Relaxed structures from a DFT study of these cases:
- an O vacancy with added 2 H near the interface of amorphous Al2O3 on bixbyite In2O3(001)
- an O vacancy near the interface of amorphous Al2O3 on bixbyite In2O3(001)

They can include metastable forms and reference structures, such as a clean host or a free molecule. Learned potentials proposed many of the starting structures, and made any amorphous part.

A periodic cell (Al44H2In48O137, charge +2), relaxed in r2SCAN:
231
Lattice="10.1571 0 0 0 10.1571 0 0 0 26.5713" pbc="T T T"
O 6.521 4.054 0.105
O 1.99 4.545 0.275
O 3.898 9.483 0.337
In 2.695 7.786 0.93
In 0.229 9.847 1.044
In 7.898 2.713 1.096
In 0.101 4.981 1.06
In 7.615 7.772 1.121
In 5.309 0.59 1.231
In 2.722 2.802 1.217
In 5.362 5.449 1.236
O 9.333 1.259 2.078
O 1.209 6.456 2.128
O 6.325 9.116 2.118
O 4.218 4.052 2.211
O 4.019 6.811 2.32
O 1.732 9.186 2.396
O 3.679 1.356 2.53
O 8.758 4.155 2.464
O 6.803 6.361 2.507
O 9.084 8.679 2.451
O 6.522 1.763 2.61
O 1.391 3.647 2.67
In 7.84 0.143 3.294
In 2.666 5.267 3.283
In 0.489 7.785 3.621
In 5.524 7.784 3.636
In 4.932 2.699 3.733
In 9.988 2.695 3.651
In 2.667 0.181 3.959
In 7.803 5.25 4.027
O 4.013 8.752 4.742
O 1.354 1.728 4.82
O 6.449 3.711 4.806
O 9.115 6.837 4.788
O 6.8 9.222 4.837
O 8.75 1.29 4.852
O 3.664 4.17 4.885
O 1.74 6.378 4.868
O 9.217 4.056 5.241
O 6.324 6.47 5.219
O 1.254 9.135 5.192
O 4.101 1.366 5.261
In 0.16 0.52 6.187
In 2.692 2.739 6.184
In 7.784 2.724 6.182
In 5.222 4.933 6.197
In 0.166 5.616 6.18
In 2.674 7.808 6.176
In 7.757 7.805 6.171
In 5.229 9.992 6.161
O 6.331 1.395 7.152
O 1.275 4.092 7.184
O 4.098 6.47 7.179
O 9.192 9.146 7.169
O 6.805 4.15 7.533
O 8.737 6.388 7.54
O 3.635 9.236 7.534
O 1.717 1.316 7.572
O 9.114 1.757 7.621
O 4.02 3.706 7.649
O 1.351 6.863 7.647
O 6.409 8.778 7.6
In 7.737 0.204 8.326
In 2.69 5.282 8.398
In 5.574 2.746 8.714
In 0.502 2.752 8.698
In 4.853 7.823 8.696
In 9.948 7.8 8.711
In 2.695 0.212 9.073
In 7.773 5.263 9.051
O 6.391 6.835 9.794
O 6.815 1.324 9.917
O 4.018 1.784 9.884
O 9.121 3.676 9.859
O 8.656 9.237 9.896
O 1.723 4.168 9.962
O 3.628 6.424 9.965
O 1.311 8.807 9.962
O 1.242 1.432 10.341
O 6.355 4.101 10.283
O 9.206 6.46 10.323
O 4.106 9.192 10.312
In 0.008 10.11 11.116
In 7.766 2.755 11.24
In 7.599 7.835 11.204
In 5.226 0.599 11.252
In 2.702 2.763 11.299
In 0.151 4.87 11.277
In 5.231 5.628 11.256
In 2.721 7.848 11.294
H 9.888 7.646 11.61
O 4.123 4.109 12.225
O 9.526 8.302 12.245
O 6.358 9.233 12.238
O 1.289 6.439 12.316
O 9.142 1.183 12.5
O 6.384 1.943 12.602
O 8.763 4.073 12.625
O 6.774 6.41 12.594
O 3.664 1.381 12.742
O 4.033 6.925 12.712
O 1.367 3.68 12.76
In 2.743 5.331 13.442
In 7.43 0.343 13.595
In 2.535 10.022 13.732
H 10.085 9.96 13.802
In 10.046 2.732 13.945
In 4.861 2.794 13.867
In 0.389 7.445 13.989
In 5.485 7.775 13.989
In 7.78 5.261 14.107
O 10.044 9.403 14.591
O 3.763 4.313 14.888
O 8.817 6.88 14.902
O 7.009 8.946 14.864
O 4.086 9.183 14.928
O 5.824 1.226 15.123
O 1.135 1.373 15.105
O 6.608 3.638 15.092
O 1.946 6.7 15.155
O 8.603 1.341 15.268
O 9.274 4.138 15.3
O 6.033 6.174 15.279
Al 7.152 2.123 15.843
Al 8.04 8.085 15.944
Al 4.698 0.222 16.09
Al 9.945 0.351 16.066
O 1.53 3.835 16.344
Al 6.046 4.81 16.336
O 3.493 1.418 16.465
Al 3.155 4.54 16.506
Al 1.893 2.031 16.711
Al 10.099 4.651 16.739
Al 1.714 6.958 16.888
O 9.23 9.038 16.899
O 4.737 3.97 17.192
O 0.089 6.355 17.235
O 7.133 7.586 17.35
O 7.514 4.844 17.412
O 0.595 1.069 17.539
O 5.578 9.852 17.519
O 7.206 2.061 17.579
O 2.908 5.895 17.637
O 1.5 8.405 17.896
O 9.732 3.837 18.334
O 2.422 2.857 18.434
Al 7.657 6.307 18.41
Al 9.879 8.166 18.378
Al 7.972 3.402 18.479
Al 5.864 8.247 18.529
Al 4.178 3.075 18.616
Al 6.473 0.758 18.711
O 4.139 7.91 18.865
Al 0.768 0.717 19.294
O 6.222 6.535 19.345
Al 2.627 8.686 19.272
O 4.986 1.699 19.395
Al 1.079 3.598 19.384
Al 3.386 6.148 19.455
O 8.941 6.97 19.459
O 6.817 9.359 19.572
O 9.769 9.534 19.598
O 2.467 0.232 19.701
O 6.897 3.873 19.741
O 4.28 4.479 19.695
O 7.708 1.419 19.994
O 0.336 2.187 20.206
O 1.852 4.917 20.222
O 2.121 7.324 20.25
Al 5.975 5.297 20.6
Al 8.234 9.829 20.653
Al 3.969 0.959 20.802
Al 6.538 2.534 20.951
O 4.329 6.275 21.175
Al 8.598 6.792 21.273
O 3.138 2.437 21.516
Al 3.761 4.177 21.465
Al 9.336 2.265 21.628
Al 1.677 6.166 21.626
O 5.584 1.2 21.75
O 7.344 5.672 21.714
O 5.499 3.932 21.822
O 7.911 8.376 21.791
O 3.753 9.492 21.759
O 9.193 0.526 22.004
O 10.078 6.12 22.009
O 7.816 2.942 22.104
Al 4.022 7.715 22.19
O 0.201 3.402 22.532
O 2.543 4.664 22.663
Al 1.874 2.853 22.838
O 2.425 7.348 22.835
O 1.508 0.973 22.936
Al 6.976 4.228 23.099
Al 2.95 10.151 23.199
Al 6.97 8.296 23.349
Al 0.026 0.066 23.398
Al 9.984 4.966 23.418
Al 5.759 1.178 23.499
O 5.246 7.743 23.478
O 0.136 8.562 23.938
O 6.93 10.019 23.986
O 4.125 0.926 24.112
O 6.203 2.728 24.165
O 8.46 4.668 24.173
O 6.153 5.399 24.156
O 7.98 7.37 24.427
Al 1.78 7.701 24.527
O 1.716 3.154 24.612
O 0.897 5.875 24.555
O 2.518 9.349 24.65
O 9.521 1.065 24.766
Al 4.863 6.368 24.881
Al 2.369 4.887 25.166
O 4.148 4.596 25.308
Al 7.511 5.792 25.268
Al 7.956 0.367 25.372
O 3.164 6.815 25.43
Al 9.473 7.778 25.389
Al 0.501 2.26 25.564
Al 5.306 3.279 25.574
Al 3.25 0.48 25.743
O 6.048 6.753 26.277
O 0.903 8.078 26.313
O 8.639 9.159 26.296
O 4.25 2.019 26.422
O 1.619 1.176 26.519
O 6.97 1.191 26.509
O 9.625 3.24 26.545
O 8.817 6.349 26.538

A periodic cell (Al44H2In48O137, charge +1, net moment 1 μB), relaxed in r2SCAN:
231
Lattice="10.1571 0 0 0 10.1571 0 0 0 26.5713" pbc="T T T"
O 6.516 4.041 0.11
O 1.974 4.527 0.266
O 3.888 9.463 0.339
In 2.683 7.764 0.946
In 7.886 2.694 1.109
In 0.094 4.96 1.074
In 7.61 7.753 1.137
In 0.22 9.83 1.059
In 5.297 0.567 1.242
In 2.712 2.79 1.225
In 5.351 5.429 1.247
O 9.32 1.24 2.083
O 1.206 6.436 2.136
O 6.315 9.093 2.124
O 4.21 4.029 2.22
O 4.01 6.787 2.326
O 1.725 9.162 2.401
O 3.665 1.333 2.532
O 8.749 4.133 2.47
O 6.797 6.335 2.512
O 9.08 8.658 2.459
O 6.511 1.74 2.613
O 1.377 3.629 2.673
In 7.83 0.12 3.309
In 2.66 5.242 3.305
In 0.484 7.759 3.637
In 4.919 2.67 3.746
In 9.979 2.67 3.667
In 5.519 7.755 3.652
In 2.662 0.148 3.97
In 7.794 5.219 4.039
O 1.345 1.691 4.823
O 6.443 3.674 4.811
O 9.111 6.804 4.787
O 4.002 8.718 4.75
O 6.792 9.19 4.84
O 8.742 1.262 4.862
O 3.654 4.13 4.896
O 1.731 6.348 4.882
O 9.206 4.025 5.247
O 6.322 6.433 5.221
O 1.251 9.103 5.202
O 4.092 1.325 5.261
In 0.152 0.487 6.206
In 2.682 2.686 6.198
In 7.775 2.693 6.205
In 5.223 4.889 6.209
In 0.157 5.581 6.197
In 2.67 7.775 6.2
In 7.76 7.772 6.174
In 5.218 9.956 6.177
O 6.318 1.359 7.162
O 1.258 4.037 7.183
O 4.101 6.428 7.17
O 9.188 9.111 7.171
O 6.788 4.112 7.55
O 8.735 6.35 7.54
O 1.707 1.275 7.596
O 9.104 1.723 7.636
O 6.41 8.738 7.59
O 3.641 9.19 7.563
O 4.016 3.632 7.654
O 1.353 6.824 7.673
In 7.722 0.168 8.339
In 2.686 5.204 8.369
In 0.483 2.715 8.736
In 4.897 7.766 8.703
In 9.936 7.766 8.732
In 5.561 2.691 8.752
In 2.678 0.163 9.104
In 7.765 5.236 9.063
O 6.429 6.82 9.849
O 6.795 1.27 9.935
O 9.109 3.665 9.876
O 3.7 6.28 9.905
O 8.633 9.179 9.884
O 4.012 1.717 9.964
O 1.706 4.147 9.976
O 1.273 8.766 10.009
O 6.354 4.054 10.296
O 9.195 6.442 10.335
O 4.049 9.106 10.342
O 1.241 1.365 10.377
In 2.685 7.628 11.113
In 10.059 10.096 11.119
In 5.225 0.498 11.287
In 2.671 2.731 11.328
In 7.747 2.733 11.274
In 0.124 4.902 11.288
In 5.277 5.59 11.282
In 7.74 7.764 11.296
O 4.139 4.05 12.204
O 6.321 9.128 12.242
H 2.362 9.871 12.298
O 9.15 1.402 12.38
O 1.243 6.555 12.391
H 1.855 9.351 12.528
O 6.384 1.798 12.64
O 8.716 4.152 12.643
O 6.767 6.389 12.649
O 9.236 8.783 12.613
O 1.34 3.739 12.739
O 3.99 6.913 12.665
O 3.514 1.292 12.875
In 7.691 0.133 13.434
In 2.733 5.314 13.415
In 4.909 2.755 13.842
In 9.967 2.813 13.903
In 5.47 7.776 13.948
In 0.299 7.608 13.953
In 7.79 5.296 14.172
In 2.576 0.306 14.505
O 3.723 4.194 14.829
O 6.945 8.998 14.902
O 8.803 6.962 14.95
O 4.108 9.096 15.013
O 0.91 9.278 14.994
O 6.674 3.598 15.102
O 8.632 1.181 15.19
O 5.734 1.277 15.236
O 1.041 1.648 15.173
O 5.991 6.151 15.296
O 2.118 6.367 15.315
O 9.303 4.196 15.35
Al 7.199 2.025 15.798
Al 10.062 0.295 16.041
Al 7.956 8.126 15.988
Al 4.776 0.137 16.145
Al 6.027 4.754 16.319
Al 3.088 4.851 16.338
O 3.31 1.166 16.378
O 1.568 3.927 16.51
Al 1.871 2.146 16.819
Al 10.137 4.735 16.777
Al 1.743 7.055 16.908
O 9.186 9.07 16.873
O 4.633 4.04 17.142
O 0.101 6.457 17.258
O 7.476 4.862 17.424
O 7.084 7.609 17.399
O 0.593 1.082 17.552
O 7.274 2.052 17.559
O 5.595 9.87 17.602
O 2.924 6.009 17.731
O 1.493 8.472 17.948
Al 9.86 8.161 18.349
O 9.738 3.905 18.37
Al 7.606 6.311 18.434
O 2.437 2.782 18.518
Al 7.982 3.427 18.465
Al 4.168 3.18 18.611
Al 5.86 8.28 18.614
Al 6.505 0.801 18.741
O 4.141 7.99 18.977
Al 0.749 0.72 19.296
Al 2.594 8.71 19.341
O 4.994 1.774 19.383
Al 1.086 3.599 19.415
O 6.195 6.566 19.4
Al 3.426 6.219 19.483
O 8.909 6.97 19.463
O 6.818 9.396 19.629
O 9.749 9.532 19.597
O 6.902 3.893 19.74
O 4.295 4.54 19.708
O 2.445 0.255 19.754
O 7.719 1.449 20.019
O 0.309 2.19 20.209
O 1.883 4.869 20.312
O 2.096 7.314 20.277
Al 5.96 5.301 20.627
Al 8.243 9.83 20.677
Al 3.947 0.995 20.792
Al 6.513 2.556 20.948
O 4.31 6.289 21.221
Al 8.588 6.788 21.277
O 3.118 2.46 21.531
Al 3.714 4.211 21.47
Al 9.305 2.271 21.62
O 5.561 1.215 21.743
O 7.333 5.673 21.734
Al 1.668 6.17 21.657
O 5.47 3.94 21.824
O 7.915 8.372 21.811
O 3.744 9.501 21.772
O 9.184 0.532 22.02
O 10.064 6.116 22.018
O 7.789 2.947 22.115
Al 4.01 7.734 22.223
O 0.181 3.401 22.535
O 2.542 4.671 22.739
O 1.496 0.973 22.943
Al 1.855 2.853 22.852
O 2.409 7.36 22.855
Al 6.954 4.224 23.113
Al 2.939 0.002 23.207
Al 0.017 0.067 23.411
Al 9.963 4.961 23.427
Al 6.964 8.29 23.361
Al 5.747 1.178 23.494
O 5.238 7.75 23.502
O 0.12 8.562 23.95
O 6.923 10.019 23.985
O 4.119 0.922 24.121
O 6.183 2.726 24.169
O 8.441 4.659 24.185
O 6.136 5.398 24.164
O 7.968 7.359 24.44
Al 1.766 7.704 24.545
O 1.695 3.137 24.623
O 0.871 5.873 24.565
O 2.505 9.352 24.655
O 9.508 1.057 24.779
Al 4.85 6.359 24.9
Al 2.357 4.873 25.151
O 4.14 4.587 25.335
Al 7.495 5.782 25.283
Al 7.944 0.354 25.381
O 3.15 6.806 25.431
Al 9.462 7.763 25.399
Al 0.488 2.247 25.582
Al 5.294 3.265 25.588
Al 3.242 0.471 25.755
O 6.037 6.739 26.289
O 0.895 8.067 26.317
O 8.627 9.146 26.304
O 4.239 2.004 26.431
O 1.608 1.162 26.53
O 6.952 1.18 26.51
O 8.806 6.336 26.548
O 9.607 3.225 26.554

A periodic cell (Al44H2In48O137, charge +2), relaxed in r2SCAN:
231
Lattice="10.1571 0 0 0 10.1571 0 0 0 26.5713" pbc="T T T"
O 6.509 4.049 0.114
O 1.98 4.537 0.286
O 3.889 9.484 0.343
In 2.689 7.785 0.945
In 7.888 2.71 1.109
In 0.093 4.977 1.075
In 7.608 7.77 1.134
In 0.221 9.846 1.058
In 5.3 0.586 1.24
In 2.714 2.796 1.232
In 5.355 5.444 1.251
O 9.323 1.256 2.091
O 1.203 6.452 2.141
O 6.316 9.111 2.131
O 4.21 4.046 2.226
O 4.011 6.806 2.334
O 1.725 9.182 2.41
O 3.67 1.349 2.543
O 8.749 4.15 2.477
O 6.797 6.356 2.52
O 9.078 8.675 2.463
O 6.512 1.757 2.619
O 1.382 3.641 2.685
In 7.831 0.138 3.308
In 2.658 5.26 3.3
In 0.483 7.779 3.636
In 4.922 2.69 3.749
In 9.978 2.689 3.668
In 5.517 7.777 3.652
In 2.66 0.171 3.977
In 7.794 5.242 4.043
O 1.343 1.716 4.836
O 6.441 3.699 4.819
O 9.109 6.83 4.801
O 4.004 8.742 4.761
O 8.74 1.283 4.869
O 3.654 4.157 4.902
O 1.732 6.369 4.885
O 6.792 9.215 4.851
O 6.319 6.46 5.232
O 1.246 9.125 5.211
O 4.091 1.354 5.277
O 9.206 4.049 5.258
In 0.147 0.511 6.206
In 2.679 2.724 6.2
In 7.774 2.715 6.204
In 5.215 4.919 6.21
In 0.157 5.607 6.198
In 2.667 7.797 6.199
In 7.753 7.801 6.182
In 5.221 9.98 6.182
O 6.324 1.38 7.17
O 1.26 4.073 7.197
O 4.096 6.456 7.193
O 9.182 9.14 7.191
O 6.787 4.141 7.548
O 1.704 1.304 7.596
O 9.101 1.746 7.644
O 8.729 6.387 7.551
O 6.406 8.765 7.615
O 3.631 9.22 7.56
O 4.009 3.678 7.667
O 1.34 6.851 7.668
In 7.732 0.188 8.361
In 2.678 5.257 8.398
In 0.488 2.732 8.73
In 5.557 2.717 8.734
In 4.865 7.807 8.718
In 9.936 7.797 8.74
In 2.671 0.189 9.096
In 7.75 5.279 9.055
O 9.111 3.706 9.847
O 6.785 1.295 9.935
O 4.008 1.746 9.927
O 6.404 6.858 9.86
O 8.667 9.229 9.934
O 1.707 4.155 9.975
O 3.628 6.389 9.951
O 1.285 8.791 9.975
O 6.349 4.095 10.278
O 9.177 6.471 10.341
O 4.078 9.158 10.334
O 1.234 1.377 10.381
In 7.762 2.765 11.22
In 5.234 5.612 11.249
In 2.685 7.801 11.245
In 0.002 10.05 11.216
In 5.197 0.546 11.292
In 2.675 2.72 11.31
In 0.129 4.915 11.264
In 7.721 7.814 11.282
O 4.132 4.05 12.177
O 1.244 6.496 12.343
O 6.309 9.185 12.298
O 9.149 1.411 12.35
O 6.381 1.897 12.591
O 8.739 4.143 12.618
O 6.768 6.415 12.644
H 1.951 9.213 12.64
O 1.339 3.706 12.72
O 3.981 6.867 12.667
O 9.197 8.776 12.675
O 3.591 1.308 12.838
In 7.621 0.298 13.406
In 2.717 5.265 13.38
In 4.888 2.73 13.857
In 10.004 2.766 13.884
In 0.413 7.617 13.89
In 5.414 7.677 13.942
In 7.787 5.228 14.137
H 7.809 8.206 14.078
In 2.556 0.105 14.268
O 7.261 8.719 14.716
O 3.759 4.22 14.811
O 8.918 6.857 14.875
O 4.194 9.045 14.975
O 5.913 1.081 15.116
O 1.065 1.503 15.063
O 6.621 3.532 15.101
O 8.661 1.099 15.181
O 1 9.093 15.195
O 6.063 6.115 15.276
O 2.099 6.341 15.259
O 9.229 4.064 15.352
Al 7.254 1.996 15.791
Al 10.114 0.212 16.039
Al 4.776 0.14 16.088
Al 8.145 7.926 16.074
O 3.365 1.198 16.183
Al 6.029 4.722 16.321
Al 3.055 4.834 16.312
O 1.543 3.868 16.388
Al 1.902 2.094 16.706
Al 10.114 4.678 16.733
Al 1.679 7.069 16.841
O 9.196 9.036 16.926
O 4.616 4.041 17.127
O 0.044 6.417 17.19
O 7.48 4.831 17.416
O 7.096 7.546 17.38
O 0.645 1.047 17.505
O 7.26 2.034 17.538
O 5.601 9.844 17.544
O 2.846 5.989 17.687
O 1.472 8.423 17.983
O 9.74 3.867 18.332
O 2.434 2.775 18.435
Al 9.872 8.168 18.427
Al 7.984 3.387 18.471
Al 7.622 6.263 18.461
Al 4.16 3.168 18.592
Al 5.861 8.249 18.596
Al 6.49 0.784 18.714
O 4.137 7.946 18.929
Al 0.779 0.723 19.271
O 4.983 1.752 19.346
Al 2.614 8.691 19.337
Al 1.095 3.589 19.367
O 6.216 6.571 19.407
Al 3.347 6.166 19.46
O 8.927 6.958 19.475
O 6.824 9.388 19.592
O 9.758 9.556 19.611
O 2.47 0.245 19.723
O 6.909 3.906 19.731
O 4.285 4.523 19.691
O 7.713 1.459 19.983
O 0.327 2.189 20.186
O 1.866 4.898 20.233
O 2.105 7.322 20.299
Al 5.956 5.317 20.634
Al 8.237 9.844 20.671
Al 3.958 0.987 20.78
Al 6.53 2.565 20.941
O 4.308 6.27 21.209
Al 8.593 6.792 21.298
O 3.127 2.456 21.511
Al 3.739 4.201 21.462
Al 9.328 2.278 21.614
O 5.575 1.218 21.724
O 7.334 5.677 21.74
Al 1.676 6.16 21.661
O 5.484 3.938 21.816
O 7.911 8.382 21.802
O 3.751 9.498 21.761
O 9.181 0.544 22.013
O 10.072 6.115 22.025
O 7.807 2.954 22.102
Al 4.01 7.722 22.209
O 0.193 3.404 22.528
O 2.528 4.67 22.679
Al 1.865 2.856 22.842
O 1.501 0.978 22.935
O 2.42 7.352 22.864
Al 6.971 4.229 23.112
Al 2.945 0.001 23.199
Al 0.018 0.076 23.405
Al 9.979 4.96 23.434
Al 6.963 8.3 23.358
Al 5.75 1.186 23.483
O 5.24 7.747 23.491
O 0.127 8.572 23.949
O 6.922 10.028 23.982
O 4.121 0.936 24.107
O 6.193 2.732 24.162
O 8.453 4.665 24.187
O 6.145 5.399 24.168
O 7.972 7.371 24.436
Al 1.775 7.712 24.548
O 1.697 3.157 24.616
O 0.887 5.876 24.57
O 2.514 9.36 24.654
O 9.511 1.07 24.775
Al 4.854 6.367 24.896
Al 2.357 4.886 25.178
O 4.136 4.596 25.312
Al 7.504 5.794 25.279
Al 7.945 0.37 25.377
Al 9.464 7.782 25.398
O 3.157 6.819 25.451
Al 0.491 2.262 25.577
Al 5.296 3.278 25.578
Al 3.246 0.485 25.748
O 6.041 6.749 26.29
O 0.896 8.084 26.322
O 8.628 9.162 26.304
O 4.24 2.018 26.427
O 1.61 1.177 26.529
O 6.958 1.192 26.515
O 8.81 6.352 26.548
O 9.614 3.239 26.558

A periodic cell (Al44H2In48O137, charge +2), relaxed in r2SCAN:
231
Lattice="10.1571 0 0 0 10.1571 0 0 0 26.5713" pbc="T T T"
O 6.503 4.046 0.124
O 1.975 4.543 0.284
O 3.883 9.484 0.347
In 2.682 7.785 0.946
In 7.882 2.709 1.112
In 0.086 4.978 1.073
In 7.602 7.77 1.134
In 0.216 9.849 1.059
In 5.294 0.586 1.243
In 2.707 2.799 1.23
In 5.348 5.444 1.25
O 9.316 1.256 2.094
O 1.195 6.453 2.141
O 6.309 9.111 2.134
O 4.202 4.048 2.227
O 4.004 6.806 2.334
O 1.716 9.181 2.413
O 3.661 1.349 2.544
O 8.743 4.151 2.479
O 6.789 6.356 2.521
O 9.07 8.675 2.464
O 6.505 1.755 2.624
O 1.375 3.64 2.684
In 7.823 0.135 3.31
In 2.65 5.26 3.298
In 0.471 7.777 3.636
In 4.911 2.689 3.748
In 9.971 2.688 3.668
In 5.509 7.776 3.653
In 2.651 0.172 3.978
In 7.785 5.241 4.043
O 1.333 1.714 4.84
O 6.43 3.698 4.817
O 9.097 6.83 4.804
O 3.995 8.741 4.761
O 8.733 1.277 4.87
O 3.642 4.156 4.902
O 1.721 6.367 4.884
O 6.784 9.211 4.857
O 6.308 6.459 5.236
O 1.232 9.123 5.213
O 4.081 1.353 5.28
O 9.195 4.044 5.258
In 0.135 0.506 6.209
In 2.667 2.723 6.202
In 7.762 2.706 6.198
In 5.202 4.918 6.208
In 0.147 5.603 6.197
In 2.655 7.794 6.194
In 7.742 7.797 6.191
In 5.212 9.979 6.184
O 6.317 1.373 7.171
O 1.248 4.069 7.201
O 4.08 6.452 7.191
O 9.174 9.134 7.211
O 6.777 4.131 7.539
O 1.689 1.3 7.599
O 9.088 1.741 7.645
O 8.722 6.379 7.55
O 6.396 8.766 7.627
O 3.613 9.219 7.557
O 3.997 3.681 7.666
O 1.331 6.848 7.667
In 7.73 0.182 8.373
In 2.664 5.256 8.404
In 0.475 2.728 8.731
In 5.545 2.716 8.726
In 4.838 7.804 8.71
In 9.932 7.785 8.748
In 7.75 5.249 9.046
In 2.643 0.179 9.097
O 6.379 6.827 9.812
O 6.772 1.294 9.925
O 3.98 1.749 9.912
O 9.103 3.681 9.864
O 1.691 4.155 9.979
O 3.608 6.391 9.963
O 1.265 8.777 9.992
O 8.677 9.223 9.975
O 6.341 4.079 10.275
O 9.167 6.444 10.327
O 4.054 9.158 10.325
O 1.203 1.378 10.389
In 7.754 2.737 11.221
In 5.225 5.607 11.241
In 7.668 7.781 11.217
In 5.173 0.552 11.258
In 2.653 2.716 11.311
In 0.12 4.908 11.283
In 2.681 7.808 11.275
In 0.013 10.037 11.261
O 4.116 4.056 12.172
O 6.335 9.208 12.214
O 9.069 1.28 12.416
O 1.267 6.473 12.377
O 6.314 1.939 12.566
O 8.725 4.1 12.627
O 6.77 6.388 12.598
H 1.864 9.304 12.551
O 1.327 3.694 12.733
O 4.011 6.901 12.688
O 9.262 8.467 12.67
O 3.578 1.33 12.829
In 2.753 5.266 13.363
H 8.642 8.521 13.428
In 7.402 0.378 13.528
In 4.863 2.765 13.864
In 9.969 2.751 13.895
In 5.514 7.744 13.923
In 7.799 5.273 14.131
In 0.535 7.434 14.093
In 2.533 0.142 14.251
O 7.167 8.864 14.721
O 3.766 4.261 14.823
O 8.901 6.875 14.929
O 4.184 9.101 14.918
O 5.888 1.179 15.13
O 1.064 1.549 15.077
O 6.634 3.584 15.095
O 0.931 9.182 15.082
O 8.651 1.188 15.212
O 9.253 4.109 15.344
O 6.066 6.147 15.268
O 2.088 6.402 15.29
Al 7.25 2.071 15.827
Al 10.09 0.247 16.026
Al 8.039 8.044 15.967
Al 4.772 0.158 16.068
O 3.365 1.225 16.18
Al 6.046 4.765 16.32
O 1.56 3.891 16.406
Al 3.096 4.799 16.356
Al 1.901 2.103 16.711
Al 10.119 4.685 16.746
Al 1.72 7.028 16.934
O 9.188 9.048 16.882
O 4.65 4.03 17.132
O 0.092 6.402 17.236
O 7.493 4.854 17.419
O 7.089 7.591 17.354
O 0.644 1.056 17.505
O 5.588 9.878 17.536
O 7.249 2.069 17.566
O 2.916 5.975 17.708
O 1.479 8.438 17.975
O 9.747 3.867 18.34
O 2.446 2.788 18.44
Al 7.623 6.313 18.423
Al 9.852 8.189 18.377
Al 7.988 3.42 18.484
Al 4.174 3.172 18.605
Al 5.859 8.274 18.57
Al 6.485 0.799 18.719
O 4.139 7.973 18.927
Al 0.771 0.73 19.268
Al 2.61 8.706 19.343
O 4.983 1.757 19.362
Al 1.104 3.593 19.378
O 6.207 6.57 19.375
Al 3.409 6.196 19.481
O 8.917 6.986 19.456
O 6.817 9.396 19.584
O 9.749 9.564 19.588
O 2.462 0.256 19.73
O 6.907 3.906 19.742
O 4.297 4.529 19.702
O 7.71 1.458 19.998
O 0.329 2.194 20.19
O 1.877 4.891 20.255
O 2.122 7.32 20.291
Al 5.971 5.322 20.625
Al 8.236 9.851 20.663
Al 3.957 0.993 20.787
Al 6.531 2.567 20.952
O 4.331 6.293 21.205
Al 8.596 6.806 21.279
O 3.128 2.461 21.519
Al 3.742 4.201 21.468
Al 9.329 2.282 21.616
O 5.572 1.224 21.735
O 7.341 5.69 21.732
Al 1.679 6.163 21.654
O 5.489 3.948 21.824
O 7.909 8.392 21.796
O 3.748 9.507 21.764
O 9.188 0.545 22.009
O 10.073 6.127 22.014
O 7.809 2.958 22.11
Al 4.015 7.734 22.214
O 0.195 3.415 22.527
O 2.542 4.677 22.694
Al 1.865 2.864 22.847
O 1.5 0.987 22.942
O 2.421 7.356 22.858
Al 6.968 4.234 23.115
Al 2.943 0.01 23.203
Al 0.017 0.081 23.405
Al 9.974 4.973 23.425
Al 6.965 8.308 23.354
Al 5.75 1.191 23.491
O 5.242 7.757 23.497
O 0.127 8.577 23.949
O 6.923 10.034 23.983
O 4.12 0.94 24.114
O 6.191 2.738 24.169
O 8.452 4.675 24.185
O 6.144 5.408 24.167
O 7.973 7.381 24.435
Al 1.773 7.714 24.542
O 1.696 3.162 24.62
O 0.885 5.884 24.564
O 2.513 9.361 24.653
O 9.508 1.074 24.775
Al 4.853 6.372 24.898
Al 2.357 4.891 25.175
O 4.138 4.601 25.325
Al 7.504 5.806 25.275
Al 7.943 0.373 25.38
O 3.154 6.821 25.446
Al 9.465 7.788 25.399
Al 0.487 2.265 25.577
Al 5.293 3.278 25.585
Al 3.241 0.485 25.752
O 6.041 6.752 26.292
O 0.895 8.088 26.323
O 8.627 9.165 26.307
O 4.235 2.019 26.432
O 1.605 1.179 26.53
O 6.953 1.191 26.517
O 8.807 6.356 26.547
O 9.608 3.239 26.56
